Relaxed structures: amorphous SiO2/HfO2 with an oxide layer of 75% Yb and 25% Ca

Each slab has the added oxide between SiO2 below and HfO2 above. Learned potentials melted, quenched and relaxed it. DFT then relaxed only its middle, for up to 12 steps.

A slab (Ca2Hf24O107Si24Yb6), relaxed in r2SCAN:
163
Lattice="10.5 0 0 0 10.5 0 0 0 29" pbc="T T F"
O 7.79 6.24 5.26
O 4.939 6.402 5.312
O 10.41 6.859 5.25
O 6.233 4.165 5.485
O 9.533 4.225 5.59
O 2.525 7.428 5.635
O 0.733 9.463 5.621
O 2.498 0.951 5.8
Si 6.339 5.727 5.815
Si 9.263 5.832 5.843
O 10.414 1.648 5.907
O 7.831 2.153 5.882
O 5.089 1.95 6.044
Si 0.988 7.881 5.97
Si 1.001 0.464 6.248
Si 9.294 2.764 6.316
Si 6.422 2.822 6.353
Si 3.802 6.824 6.427
Si 3.625 1.691 6.712
O 2.949 3.075 7.198
O 6.349 5.993 7.422
O 4.55 7.909 7.392
O 3.467 5.588 7.46
O 9.305 6.053 7.467
O 0.857 7.606 7.573
O 1.061 4.887 7.81
O 0.977 0.293 7.854
O 3.947 0.714 7.945
O 9.174 3.035 7.939
O 6.599 3.22 7.939
O 7.126 8.416 7.897
Si 2.572 4.368 8.073
Si 5.906 7.375 8.127
Si 0.24 6.236 8.203
O 9.079 9.995 8.585
O 6.504 0.295 8.69
Si 7.905 3.385 8.917
Si 7.565 9.588 8.916
Si 10.494 0.164 9.15
Si 4.951 0.442 9.175
O 2.871 4.102 9.648
O 5.436 7.127 9.646
O 10.191 1.674 9.736
O 8.103 4.719 9.815
O 0.282 6.536 9.816
O 7.606 2.221 10.021
O 4.488 9.612 9.987
O 5.001 1.679 10.264
O 2.827 7.551 10.257
O 0.709 9.899 10.352
Si 4.366 8.037 10.488
O 7.497 9.071 10.47
Si 1.494 6.933 10.953
Si 6.351 2.111 11.069
Si 10.273 2.25 11.232
Si 2.418 4.035 11.229
O 1.179 3.002 11.348
Ca 9.012 7.489 11.299
Si 7.907 4.414 11.428
O 1.881 5.516 11.614
O 6.451 3.647 11.697
O 9.13 3.345 11.823
O 0.755 7.86 12.021
O 4.861 8.014 11.998
O 6.708 1.063 12.234
O 10.04 1.043 12.273
O 7.891 5.744 12.26
O 3.477 3.604 12.357
Yb 6.411 9.401 12.41
Yb 1.127 10.046 12.433
O 8.103 8.338 13.192
Yb 8.495 1.95 13.645
O 1.885 1.215 13.8
Ca 6.115 5.255 13.834
O 10.408 9.477 14.084
Hf 3.326 3.068 14.335
O 5.242 9.384 14.285
Si 8.831 9.163 14.365
O 7.385 3.492 14.513
O 7.891 10.495 14.466
O 2.464 8.919 14.637
O 4.902 2.136 14.709
O 10.061 2.246 14.901
Si 1.013 1.643 15.137
O 3.765 4.845 15.177
Si 4.003 8.95 15.246
Yb 6.011 0.597 15.515
O 2.012 2.719 15.803
O 9.087 8.345 15.76
Hf 0.894 8.811 15.832
O 7.01 5.779 15.865
O 4.253 7.537 15.988
O 0.802 0.374 16.228
O 4.021 10.243 16.291
O 1.252 6.878 16.4
Hf 7.423 3.855 16.465
Hf 3.076 5.987 16.712
O 7.411 1.723 16.751
Yb 7.292 7.604 16.787
O 6.439 9.581 17.167
O 5.856 3.924 17.654
O 9.027 4.238 17.675
O 1.929 4.625 17.818
O 1.883 9.267 17.783
Yb 0.025 5.795 17.996
O 9.297 10.065 18.064
Hf 3.874 0.124 18.25
Hf 0.615 0.444 18.32
Hf 7.389 0.402 18.347
O 8.638 7.151 18.288
O 3.304 6.839 18.541
O 2.49 1.476 18.603
O 5.377 1.265 18.701
O 0.118 2.174 19.053
Hf 2.013 3.373 19.349
O 0.44 7.267 19.435
O 7.637 2.013 19.523
Hf 5.78 3.205 19.453
Hf 2.244 8.117 19.514
Hf 9.261 8.558 19.542
Hf 9.036 3.402 19.55
O 3.884 3.918 19.875
O 0.329 4.522 19.934
O 3.693 9.567 19.871
O 7.567 9.621 19.948
O 7.345 4.466 20.013
O 0.492 9.767 19.978
O 2.148 3.183 21.613
O 5.646 3.182 21.613
O 9.147 3.182 21.614
O 2.145 8.432 21.614
O 5.648 8.433 21.616
O 9.147 8.433 21.616
O 2.148 0.458 21.809
O 5.65 0.457 21.808
O 9.147 0.456 21.813
O 2.151 5.708 21.806
O 5.647 5.707 21.809
O 9.148 5.706 21.812
Hf 0.399 4.594 22.097
Hf 3.898 4.593 22.098
Hf 7.397 4.594 22.098
Hf 0.398 9.843 22.1
Hf 3.898 9.845 22.098
Hf 7.398 9.843 22.102
Hf 2.149 1.93 23.196
Hf 5.649 1.928 23.196
Hf 9.148 1.929 23.198
Hf 2.15 7.178 23.196
Hf 5.647 7.178 23.198
Hf 9.149 7.178 23.198
O 0.399 0.781 23.623
O 3.899 0.781 23.622
O 7.397 0.781 23.627
O 0.399 3.22 23.567
O 3.898 3.222 23.569
O 7.394 3.22 23.568
O 0.401 6.029 23.622
O 3.899 6.031 23.625
O 7.396 6.032 23.622
O 0.398 8.468 23.571
O 3.894 8.472 23.568
O 7.397 8.471 23.574

A slab (Ca2Hf24O107Si24Yb6), relaxed in r2SCAN:
163
Lattice="10.5 0 0 0 10.5 0 0 0 29" pbc="T T F"
O 7.074 5.351 5.244
O 8.519 3.264 5.315
O 4.987 6.878 5.404
O 9.658 9.838 5.436
O 0.181 1.954 5.584
O 0.359 4.674 5.596
O 10.15 7.222 5.607
O 5.812 2.971 5.682
O 3.707 4.437 5.719
O 2.232 6.563 5.674
O 7.643 7.976 5.685
Si 7.146 3.866 5.913
Si 6.57 6.749 5.895
Si 9.993 3.36 6.007
Si 3.713 6.039 6.067
Si 9.18 8.419 6.112
Si 0.029 0.477 6.235
Si 0.732 6.16 6.176
O 3.584 1.677 6.327
Si 4.358 3.107 6.416
O 1.559 10.446 6.444
Si 2.772 0.63 7.286
O 7.267 3.893 7.537
O 6.54 6.491 7.483
O 9.819 3.483 7.618
O 9.779 0.637 7.68
O 3.912 6.239 7.671
O 9.44 8.628 7.731
O 0.684 6.24 7.806
O 3.672 9.899 7.887
O 4.418 3.445 7.986
O 2.139 1.494 8.514
Si 8.556 4.02 8.492
Si 5.299 6.483 8.495
O 8.817 5.601 8.815
Si 9.726 9.904 8.756
O 5.176 7.997 9.124
Si 10.353 6.081 9.186
Si 4.024 9.14 9.288
Si 4.393 3.927 9.493
O 0.65 10.097 9.535
O 5.372 5.256 9.6
Si 1.219 1.106 9.848
O 2.713 8.361 9.783
O 8.517 9.825 9.772
O 8.327 3.286 9.904
O 2.912 4.393 9.874
O 0.19 7.426 10.053
O 0.428 4.892 10.168
O 4.441 10.38 10.288
O 10.383 1.849 10.416
O 4.72 2.605 10.4
Si 1.596 7.845 10.831
O 2.347 1.305 11.019
Si 4.008 1.254 11.022
Si 1.839 4.881 10.969
Si 8.952 2.359 11.081
Si 7.964 10.093 11.248
O 7.719 1.22 11.284
O 2.217 6.415 11.444
O 6.62 9.21 11.435
O 1.396 8.846 12.023
O 1.99 4.044 12.309
O 8.956 9.824 12.49
O 4.301 1.374 12.611
O 9.121 2.896 12.576
O 4.774 7.647 12.761
Si 6.113 8.481 12.815
O 7.383 7.602 13.411
Yb 2.694 2.533 13.519
Ca 6.347 1.681 13.591
Yb 3.683 5.999 13.563
Yb 1.376 9.618 13.895
O 6.17 9.761 13.916
O 1.147 1.194 13.983
O 3.886 3.995 14.331
Hf 8.275 9.534 14.35
Yb 9.971 2.312 14.465
O 2.263 6.867 14.709
O 8.134 0.974 14.954
O 10.13 9.203 14.988
Yb 7.392 6.28 15.093
O 0.557 3.982 15.174
O 5.344 5.893 15.197
O 2.934 9.265 15.281
O 6.221 2.803 15.59
O 9.58 6.307 15.556
O 8.528 4.026 15.717
O 7.776 8.282 15.874
Si 2.498 7.841 15.975
Si 9.998 4.798 16.057
Ca 5.309 8.97 16.059
Hf 4.64 3.953 16.176
O 3.767 2.183 16.481
Hf 7.848 2.32 16.669
Hf 9.755 8.069 16.669
O 9.849 1.869 16.815
O 3.749 7.51 16.933
O 1.195 7.839 16.928
O 3.308 4.876 17.626
O 10.109 4.921 17.662
O 5.445 10.47 17.728
O 5.951 4.795 17.761
O 9.793 9.806 17.793
O 2.255 10.355 17.86
O 6.173 7.812 18.025
Hf 0.615 0.916 18.123
Hf 3.833 1.15 18.181
Hf 4.739 6.456 18.308
O 8.914 7.413 18.423
O 7.27 2.451 18.508
O 1.896 2.344 18.67
O 4.447 2.751 19.264
Hf 2.703 4.042 19.337
Hf 5.8 9.267 19.346
Hf 9.733 5.832 19.372
Hf 6.226 3.796 19.486
O 4.231 7.88 19.626
Yb 2.35 8.805 19.592
Hf 9.525 9.021 19.621
O 0.529 7.684 19.712
O 0.978 4.981 19.945
O 7.882 5.047 19.921
O 7.685 9.82 19.933
O 0.581 10.411 19.922
O 4.152 10.419 19.931
O 4.417 5.164 19.951
O 2.533 1.468 21.57
O 6.038 1.465 21.57
O 9.535 1.468 21.573
O 2.532 6.719 21.572
O 6.037 6.715 21.567
O 9.538 6.716 21.567
O 2.536 4.189 21.767
O 6.036 4.188 21.76
O 9.537 4.188 21.769
O 2.535 9.441 21.769
O 6.037 9.437 21.763
O 9.535 9.439 21.764
Hf 0.784 0.055 22.056
Hf 4.287 0.053 22.053
Hf 7.786 0.055 22.054
Hf 0.786 5.305 22.056
Hf 4.286 5.303 22.051
Hf 7.787 5.303 22.05
Hf 2.536 2.717 23.156
Hf 6.036 2.717 23.153
Hf 9.535 2.717 23.16
Hf 2.535 7.967 23.157
Hf 6.036 7.965 23.153
Hf 9.535 7.966 23.154
O 0.785 1.422 23.531
O 4.285 1.421 23.525
O 7.786 1.422 23.53
O 0.783 6.672 23.53
O 4.288 6.67 23.526
O 7.787 6.671 23.523
O 0.786 3.865 23.583
O 4.287 3.862 23.578
O 7.782 3.865 23.58
O 0.783 9.115 23.581
O 4.287 9.112 23.58
O 7.784 9.114 23.581

A slab (Ca2Hf24O107Si24Yb6), relaxed in r2SCAN:
163
Lattice="10.5 0 0 0 10.5 0 0 0 29" pbc="T T F"
O 1.726 0.815 5.421
O 8.563 4.352 5.474
O 9.904 9.843 5.542
O 4.494 1.259 5.62
O 8.873 7.211 5.554
O 7.326 1.817 5.745
O 9.898 2.016 5.779
O 2.766 3.223 5.802
O 5.592 3.574 6.026
Si 0.227 0.651 6.083
Si 2.967 1.622 6.113
Si 8.208 5.837 6.13
O 6.58 5.995 6.083
Si 8.563 2.838 6.16
Si 5.797 2.002 6.288
O 1.761 5.754 6.307
Si 9.53 8.482 6.37
Si 2.728 4.519 6.756
Si 5.654 4.928 6.891
O 0.451 7.987 6.924
O 4.114 5.325 7.017
Si 1.43 6.865 7.458
O 8.553 8.902 7.583
O 0.432 0.506 7.699
O 2.876 1.287 7.707
O 8.64 5.703 7.701
O 8.455 3.114 7.774
O 5.712 1.647 7.859
O 2.737 7.598 8.088
O 2.188 3.916 8.171
O 6.353 4.644 8.338
Si 7.969 4.474 8.548
Si 1.719 0.686 8.682
O 0.811 6.047 8.71
O 4.271 9.87 8.809
Si 5.448 0.509 9.01
O 6.681 10.021 9.001
Si 3.084 8.808 9.125
Si 8.082 9.222 9.08
O 1.778 9.707 9.268
Si 1.639 4.832 9.453
O 7.58 7.801 9.794
O 1.697 1.673 9.9
O 8.489 4.352 10.009
O 9.113 9.99 10.079
O 5.362 1.327 10.418
O 0.733 3.935 10.451
O 2.812 5.451 10.515
O 3.2 8.144 10.572
O 5.24 6.643 10.768
Si 0.946 2.423 11.09
Si 3.68 6.74 11.132
Si 6.739 7.282 11.112
Si 9.101 0.253 11.523
O 10.155 1.523 11.478
Si 7.904 4.458 11.497
O 6.675 3.407 11.618
Si 6.227 1.828 11.721
O 7.459 5.968 11.743
O 7.653 1.007 11.771
O 2.03 2.598 12.277
O 6.752 8.345 12.28
O 9.196 4.202 12.396
O 3.24 6.761 12.742
O 9.317 9.862 12.864
O 5.415 1.674 13.092
Yb 2.47 4.484 13.154
O 2.883 9.592 13.205
Yb 3.221 1.173 13.688
Si 3.028 8.14 13.853
Yb 8.061 8.172 13.939
Si 9.488 4.545 13.967
Ca 8.277 1.062 14.19
O 0.671 4.571 14.186
O 9.104 6.094 14.261
O 3.461 3.385 14.46
O 9.003 3.133 14.618
O 1.41 1.137 14.74
O 1.671 7.786 14.693
O 6.989 9.892 14.674
O 4.329 8.113 14.803
O 6.352 4.95 15.069
Ca 5.505 2.912 15.196
Yb 0.666 9.835 15.482
O 4.328 0.665 15.598
O 9.522 8.26 15.708
Yb 0.343 2.652 15.785
Yb 0.312 6.434 15.786
Hf 5.461 9.408 15.769
O 6.736 7.578 15.885
O 9.572 0.711 16.032
Si 6.278 6.014 16.207
O 9.931 4.638 16.404
O 4.957 5.852 17.183
O 2.005 5.72 17.297
O 1.836 10.188 17.252
O 2.109 2.724 17.44
O 4.677 2.741 17.404
O 7.441 5.902 17.46
Hf 8.447 8.003 17.471
O 7.205 9.744 17.469
Hf 3.576 0.898 17.61
O 7.452 2.639 17.566
O 4.565 9.594 17.592
O 9.927 2.522 17.749
Hf 3.491 4.386 17.821
Hf 8.805 4.253 17.948
O 10.013 6.761 17.939
Hf 8.815 0.788 17.991
O 9.75 9.401 18.159
Hf 1.032 6.086 19.04
Hf 0.914 2.625 19.139
Hf 6.092 2.652 19.07
Hf 5.948 9.562 19.126
Hf 1.028 9.773 19.075
O 4.972 0.94 19.163
Hf 6.049 6.16 19.166
O 4.931 4.422 19.302
O 10.299 4.41 19.305
O 10.299 0.906 19.439
O 5.034 7.79 19.397
O 7.564 7.852 19.398
O 2.339 0.915 19.479
O 2.331 4.38 19.526
O 1.813 7.918 19.494
O 7.483 0.897 19.567
O 7.482 4.395 19.587
O 1.112 2.642 21.191
O 6.362 2.642 21.197
O 1.11 6.144 21.193
O 6.36 6.145 21.198
O 1.11 9.642 21.192
O 6.359 9.643 21.198
O 3.641 2.643 21.391
O 8.889 2.644 21.395
O 3.639 6.143 21.392
O 8.887 6.146 21.395
O 3.638 9.643 21.392
O 8.887 9.644 21.395
Hf 2.527 0.893 21.675
Hf 7.776 0.894 21.683
Hf 2.528 4.391 21.676
Hf 7.778 4.394 21.681
Hf 2.526 7.893 21.676
Hf 7.774 7.894 21.685
Hf 5.113 2.642 22.782
Hf 10.365 2.643 22.779
Hf 5.111 6.142 22.782
Hf 10.363 6.144 22.779
Hf 5.11 9.643 22.782
Hf 10.363 9.643 22.779
O 1.158 0.894 23.147
O 1.159 4.391 23.147
O 1.158 7.893 23.15
O 3.966 0.894 23.205
O 6.407 0.892 23.155
O 9.218 0.894 23.208
O 3.967 4.393 23.206
O 6.407 4.392 23.152
O 9.219 4.396 23.207
O 3.965 7.893 23.204
O 6.406 7.893 23.157
O 9.218 7.895 23.208

A slab (Ca2Hf24O107Si24Yb6), relaxed in r2SCAN:
163
Lattice="10.5 0 0 0 10.5 0 0 0 29" pbc="T T F"
O 9.453 1.031 5.322
O 2.692 1.472 5.334
O 0.976 9.902 5.314
O 9.105 8.671 5.52
O 3.424 9.337 5.507
O 3.265 4.152 5.556
O 4.354 6.725 5.58
O 8.498 3.562 5.703
Si 9.963 10.041 5.833
Si 2.359 10.477 5.929
O 0.69 3.065 5.952
O 5.934 4.643 5.992
O 8.193 6.123 6.047
Si 9.647 2.476 6.117
Si 2.338 2.895 6.084
Si 4.397 5.188 6.195
Si 4.208 8.184 6.327
Si 7.524 4.675 6.432
O 5.645 8.907 6.605
Si 8.807 7.499 6.653
O 10.143 7.243 7.517
O 9.979 10.101 7.455
O 2.252 0.192 7.561
O 2.799 2.696 7.641
O 9.347 2.107 7.68
O 3.351 7.867 7.68
O 7.481 0.161 7.807
O 3.961 5.355 7.763
O 7.769 8.031 7.76
Si 6.704 9.219 7.79
O 7.533 4.379 8.018
Si 9.003 0.622 8.237
Si 2.952 1.328 8.505
Si 3.072 6.487 8.515
O 1.5 6.109 8.649
O 4.458 0.77 8.769
Si 0.413 7.306 8.917
O 5.868 9.061 9.209
O 1.202 8.62 9.464
Si 7.34 4.102 9.649
O 9.218 0.442 9.801
O 2.205 1.656 9.901
Si 4.82 10.137 9.864
O 3.556 6.534 10.038
O 5.875 4.457 10.096
O 7.979 2.674 10.175
O 9.986 7.015 10.177
O 3.478 9.403 10.345
O 8.28 5.197 10.444
Ca 5.748 6.526 10.784
Si 1.963 9.097 10.826
Si 8.928 1.588 10.921
O 5.458 0.305 11.17
Si 9.461 5.926 11.24
Si 1.426 1.518 11.329
O 10.421 2.176 11.308
O 1.279 10.401 11.507
Yb 2.242 5.855 11.69
O 0.213 5.067 11.771
O 2.069 7.963 12.003
O 8.336 0.866 12.217
O 8.756 6.8 12.43
O 2.175 2.316 12.527
O 4.235 6.186 12.469
Si 5.274 10.263 12.702
O 5.623 8.701 12.837
O 6.583 5.676 13.248
O 3.726 10.3 13.291
O 5.918 1.013 13.545
Si 5.034 5.369 13.645
Yb 3.634 8.08 13.592
O 4.751 3.825 13.727
Ca 0.565 3.735 13.762
Si 7.967 6.34 13.767
Yb 3.863 1.99 13.917
O 1.995 5.595 13.871
Hf 7.939 0.914 14.137
O 8.736 2.653 14.414
O 8.902 5.206 14.461
O 7.633 7.537 14.777
O 4.505 6.264 14.933
O 9.333 10.105 14.899
O 2.285 7.864 15.332
O 1.599 0.977 15.5
O 2.403 3.565 15.472
Si 8.598 3.92 15.461
O 6.895 0.025 15.694
Hf 2.662 5.878 15.709
Yb 0.898 9.479 15.863
Hf 8.097 8.931 16.018
O 3.988 1.672 16.196
O 10.045 3.815 16.219
O 7.21 3.975 16.192
Si 2.399 2.136 16.279
O 9.827 8.179 16.697
Yb 5.393 0.351 17.313
O 4.108 5.841 17.55
O 1.552 5.757 17.607
O 6.872 8.843 17.707
O 4.22 9.022 17.684
O 1.787 2.43 17.758
Yb 5.753 4.097 17.781
O 6.755 6.002 17.904
O 1.44 9.029 17.905
O 6.405 2.079 17.975
Hf 0.227 3.908 18.099
Hf 5.296 7.428 18.236
Hf 0.215 7.339 18.322
O 9.627 5.548 18.464
O 8.768 0.279 18.635
O 3.933 0.635 19.002
O 9.455 2.89 19.014
O 3.965 3.834 19.234
Hf 2.884 5.613 19.347
Hf 2.822 9.343 19.304
Hf 7.782 1.946 19.366
Hf 2.798 2.135 19.529
Hf 7.938 5.875 19.465
O 9.148 7.725 19.486
Hf 7.869 9.289 19.465
O 3.913 7.39 19.659
O 1.453 4.037 19.847
O 6.947 4.038 19.758
O 1.436 7.306 19.903
O 6.6 7.48 19.937
O 6.61 0.32 19.997
O 1.619 0.452 19.97
O 2.636 5.688 21.548
O 2.635 9.193 21.546
O 2.637 2.194 21.55
O 7.887 2.194 21.552
O 7.886 5.69 21.553
O 7.884 9.192 21.551
O 0.109 2.197 21.747
O 5.358 2.189 21.74
O 0.107 5.692 21.744
O 5.358 5.686 21.745
O 0.107 9.193 21.746
O 5.357 9.188 21.742
Hf 1.223 0.444 22.032
Hf 6.474 0.439 22.033
Hf 1.226 3.945 22.034
Hf 6.476 3.938 22.033
Hf 1.221 7.442 22.03
Hf 6.472 7.438 22.034
Hf 3.891 2.188 23.134
Hf 9.139 2.193 23.137
Hf 3.888 5.686 23.134
Hf 9.139 5.691 23.137
Hf 3.885 9.187 23.131
Hf 9.136 9.191 23.136
O 2.593 0.439 23.505
O 7.842 0.442 23.508
O 2.595 3.942 23.51
O 7.845 3.942 23.51
O 2.591 7.443 23.501
O 7.841 7.445 23.508
O 5.035 0.438 23.555
O 10.284 0.443 23.558
O 5.037 3.935 23.559
O 10.287 3.944 23.563
O 5.032 7.436 23.558
O 10.283 7.441 23.559

A slab (Ca2Hf24O107Si24Yb6), relaxed in r2SCAN:
163
Lattice="10.5 0 0 0 10.5 0 0 0 29" pbc="T T F"
O 9.097 1.572 5.214
O 8.231 4.339 5.303
O 7.171 6.848 5.304
O 8.261 9.441 5.36
O 0.413 10.182 5.604
Si 9.341 0.075 5.865
Si 8.939 3.014 6.006
O 5.529 4.785 5.975
Si 7.1 5.345 5.985
Si 7.196 8.347 5.992
O 5.653 8.899 6.01
O 3.192 10.084 5.955
O 5.599 0.946 6.189
O 2.897 3.779 6.428
O 10.487 3.394 6.517
Si 4.717 10.113 6.575
Si 1.708 10.411 6.587
O 1.726 1.472 7.026
O 7.702 2.66 7.03
Si 4.393 4.19 7.033
Si 1.526 3.075 7.091
Si 6.295 1.896 7.327
O 9.164 0.213 7.483
O 7.541 5.536 7.544
O 7.702 8.119 7.522
O 5.116 2.912 7.729
O 1.435 9.415 7.844
O 4.487 10.1 8.184
O 4.138 5.215 8.266
O 6.744 0.899 8.518
Si 7.386 6.855 8.488
O 1.603 3.578 8.624
Si 8.28 0.438 8.804
Si 2.959 9.502 8.822
O 5.848 6.997 8.987
O 2.954 7.957 9.283
Si 4.988 5.718 9.509
O 9.08 1.527 9.728
O 8.366 6.65 9.735
O 8.031 9.653 9.775
O 1.362 5.871 9.889
O 5.919 4.523 10.047
Si 1.136 4.237 10.055
O 10.033 3.918 10.219
O 2.987 10.421 10.154
Si 2.544 6.834 10.369
O 3.946 6.082 10.674
Si 9.161 2.697 10.848
O 5.596 10.013 10.92
Si 7.134 9.569 11.127
Si 4.128 0.128 11.34
O 7.628 3.064 11.271
O 1.982 3.793 11.346
Si 8.266 6.745 11.347
Si 6.508 4.183 11.509
O 7.332 8.053 11.691
O 2.215 7.52 11.839
O 4.12 1.608 11.902
O 7.298 5.565 11.998
O 9.678 6.617 12.021
O 7.839 0.021 12.246
O 9.894 2.309 12.23
O 3.616 9.687 12.567
O 5.399 4.104 12.694
Yb 3.112 3.048 12.926
Si 3.356 8.153 12.932
O 4.656 7.301 13.162
Yb 0.423 7.424 13.422
O 9.497 8.889 13.707
Si 8.482 10.13 13.665
Si 10.16 2.301 13.83
Yb 5.96 5.906 13.856
O 1.254 2.088 14.045
O 2.364 8.175 14.196
O 9.184 0.995 14.302
O 9.511 3.478 14.755
O 7.356 9.761 14.8
O 3.567 3.318 15.139
O 7.737 6.006 15.133
O 0.172 7.142 15.513
O 5.062 5.573 15.73
O 2.477 5.743 15.68
O 6.997 2.603 15.791
Yb 8.684 7.974 15.79
Ca 2.318 1.078 15.941
Hf 8.081 4.234 16.021
Si 3.666 4.707 15.968
Hf 7.857 0.804 16.188
Hf 2.144 7.709 16.161
O 1.499 9.564 16.313
O 9.297 9.897 16.513
O 3.887 7.893 17.506
O 3.9 0.549 17.629
O 3.941 4.462 17.584
O 6.569 0.43 17.674
O 8.826 1.596 17.685
Ca 5.306 2.533 17.748
O 9.185 4.38 17.658
O 6.687 4.61 17.723
O 9.224 7.728 17.826
O 6.493 7.871 17.826
O 1.151 0.95 17.97
O 1.343 4.33 18.017
Hf 5.322 6.131 18.049
O 1.286 7.732 18.013
Hf 0.158 9.556 17.965
Hf 5.139 9.527 18.248
Yb 10.498 6.019 18.306
Yb 0.003 2.715 18.381
O 9.007 9.762 19.344
Hf 2.648 0.873 19.418
O 3.742 2.558 19.398
Hf 2.704 4.285 19.435
Hf 7.909 7.905 19.402
Hf 7.863 0.993 19.451
Hf 7.838 4.36 19.472
O 3.838 6.122 19.453
Hf 2.642 7.794 19.529
O 8.93 6.076 19.728
O 3.797 9.524 19.703
O 6.518 2.593 19.773
O 6.427 6.13 19.817
O 1.268 9.567 19.825
O 9.02 2.717 19.881
O 6.476 9.596 19.872
O 1.357 2.588 19.996
O 1.344 6.13 19.979
O 2.411 0.862 21.542
O 7.663 0.87 21.549
O 2.413 4.366 21.543
O 7.664 4.36 21.549
O 2.413 7.864 21.547
O 7.662 7.864 21.548
O 5.135 0.866 21.738
O 10.384 0.864 21.737
O 5.136 4.363 21.741
O 10.386 4.366 21.74
O 5.136 7.864 21.742
O 10.384 7.865 21.741
Hf 1 2.615 22.024
Hf 6.253 2.615 22.034
Hf 1.001 6.115 22.029
Hf 6.25 6.113 22.031
Hf 1 9.615 22.028
Hf 6.25 9.616 22.029
Hf 3.664 0.863 23.127
Hf 8.916 0.864 23.132
Hf 3.663 4.362 23.13
Hf 8.916 4.363 23.133
Hf 3.665 7.863 23.131
Hf 8.915 7.864 23.131
O 2.37 2.615 23.497
O 7.621 2.617 23.511
O 2.37 6.115 23.504
O 7.621 6.116 23.504
O 2.37 9.618 23.502
O 7.62 9.618 23.502
O 4.811 2.612 23.556
O 10.064 2.613 23.553
O 4.811 6.113 23.556
O 10.062 6.114 23.555
O 4.811 9.614 23.553
O 10.062 9.614 23.555

A slab (Ca2Hf24O107Si24Yb6), relaxed in r2SCAN:
163
Lattice="10.5 0 0 0 10.5 0 0 0 29" pbc="T T F"
O 8.393 4.509 5.278
O 8.244 7.063 5.268
O 7.973 9.884 5.353
O 0.347 5.81 5.489
O 7.394 2.097 5.62
O 5.726 4.216 5.753
O 3.001 4.612 5.782
Si 9.213 5.822 5.804
O 9.852 1.128 5.956
Si 8.248 0.815 6.129
Si 7.237 3.66 6.057
Si 8.273 8.459 6.109
O 0.649 3.451 6.2
Si 1.443 4.853 6.292
O 4.195 2.248 6.389
Si 4.308 3.884 6.476
O 9.821 8.393 6.546
Si 0.405 1.994 6.836
O 1.873 1.411 7.087
O 9.158 5.789 7.431
O 1.326 9.439 7.356
Si 3.43 1.327 7.477
O 7.431 8.527 7.525
O 3.8 10.243 7.581
O 7.784 0.582 7.682
O 7.485 3.846 7.669
O 1.698 5.361 7.823
Si 0.031 8.687 7.949
O 4.382 4.26 8.08
O 3.086 7.684 8.143
O 10.147 2.132 8.232
Si 2.68 9.255 8.204
Si 8.338 4.94 8.527
Si 7.905 9.722 8.563
Si 1.965 6.646 8.762
O 0.535 7.417 8.819
O 3.798 1.893 8.949
O 9.495 9.501 8.893
Si 4.204 3.389 9.44
O 9.491 4.184 9.385
Si 9.801 2.63 9.733
O 7.554 5.714 9.692
O 2.29 9.749 9.74
O 7.167 9.584 9.948
O 2.245 6.326 10.302
O 8.384 1.975 10.367
O 5.455 3.747 10.425
O 2.935 3.804 10.424
O 4.64 9.674 10.434
O 0.477 2.312 10.743
Si 6.08 9.673 11.103
Si 3.181 10.018 11.091
Si 8.158 5.675 11.227
Si 2.664 5.17 11.298
O 8.682 7.13 11.619
O 3.374 1.034 11.704
O 6.438 0.659 11.789
Si 7.912 1.444 11.804
Si 5.387 4.534 11.886
O 9.088 4.571 11.903
O 4.135 5.662 11.85
O 6.688 5.498 12.124
Yb 1.89 2.47 12.206
O 6.053 8.575 12.255
O 2.796 9.144 12.386
O 9.041 0.503 12.483
O 1.663 4.695 12.452
O 7.527 2.524 12.982
O 4.961 3.502 12.995
Ca 4.096 7.607 13.236
Yb 7.541 7.496 13.279
Yb 4.859 1.462 13.481
O 0.202 2.295 13.615
Yb 10.207 4.616 13.634
Si 9.854 0.91 13.846
O 2.952 1.946 14.251
O 0.2 10.128 14.312
Si 7.763 2.589 14.596
O 9.098 6.47 14.581
O 8.191 9.022 14.617
Ca 2.464 10.091 14.704
O 4.835 10.133 14.666
O 5.866 7.343 14.763
O 1.486 7.792 14.942
O 8.756 1.353 15.005
O 8.472 3.988 14.975
Hf 10.035 8.351 15.24
O 6.318 2.26 15.283
O 1.104 4.597 15.341
O 3.71 6.123 15.283
Yb 6.409 9.259 15.753
Si 5.151 6.449 15.95
Yb 2.293 2.852 16.041
Hf 1.877 6.207 16.187
O 6.179 5.236 16.275
Hf 8.176 5.61 16.312
O 1.723 0.884 16.612
O 10.343 6.789 16.727
O 7.581 7.494 16.886
O 10.255 9.397 16.976
O 4.879 7.467 17.231
O 6.755 0.269 17.336
Hf 6.17 2.231 17.313
O 2.754 4.625 17.418
O 4.153 2.05 17.491
O 7.748 3.375 17.622
Hf 0.341 0.644 17.915
O 0.505 2.917 17.982
O 2.052 7.365 18.003
O 8.659 5.608 18.287
Hf 0.099 7.857 18.39
O 9.066 1.305 18.726
Hf 9.37 3.674 18.857
Hf 7.304 7.2 18.89
O 8.759 8.818 19.037
O 3.74 9.445 19.029
Hf 3.934 7.395 19.09
Hf 7.599 10.474 19.135
Hf 3.898 0.87 19.176
Hf 2.155 4.076 19.175
O 0.887 9.697 19.226
O 5.916 1.61 19.367
O 5.694 6.172 19.398
O 0.426 5.031 19.482
O 2.261 1.958 19.7
O 6.373 8.915 19.819
O 2.78 5.886 20.026
O 10.39 7.47 20.541
O 7.991 6.422 20.622
O 9.634 3.239 20.855
O 4.551 3.84 21.054
Hf 0.476 9.37 21.128
O 4.569 0.461 21.214
O 7.182 0.459 21.163
O 9.889 0.563 21.192
O 7.079 3.906 21.173
O 4.619 7.31 21.178
O 1.797 3.933 21.397
Hf 1.127 5.929 21.38
Hf 6.059 2.187 21.55
Hf 6.165 5.721 21.58
O 1.869 0.274 21.721
Hf 0.727 2.131 21.657
O 1.891 7.878 21.927
Hf 5.966 9.4 21.893
Hf 8.74 7.142 22.251
O 6.764 7.669 22.382
Hf 8.651 3.834 22.575
O 10.044 5.566 22.587
Hf 8.519 0.52 22.728
Hf 3.345 3.936 22.699
O 9.479 9.041 22.69
Hf 3.585 7.283 22.837
Hf 3.444 0.657 22.861
O 4.692 2.257 23.09
O 7.413 2.273 23.058
O 4.77 5.548 23.099
O 7.614 5.508 23.077
O 2.315 5.692 23.141
O 9.888 2.19 23.209
O 2.214 2.266 23.262
O 4.146 9.238 23.285
O 6.903 10.077 23.468
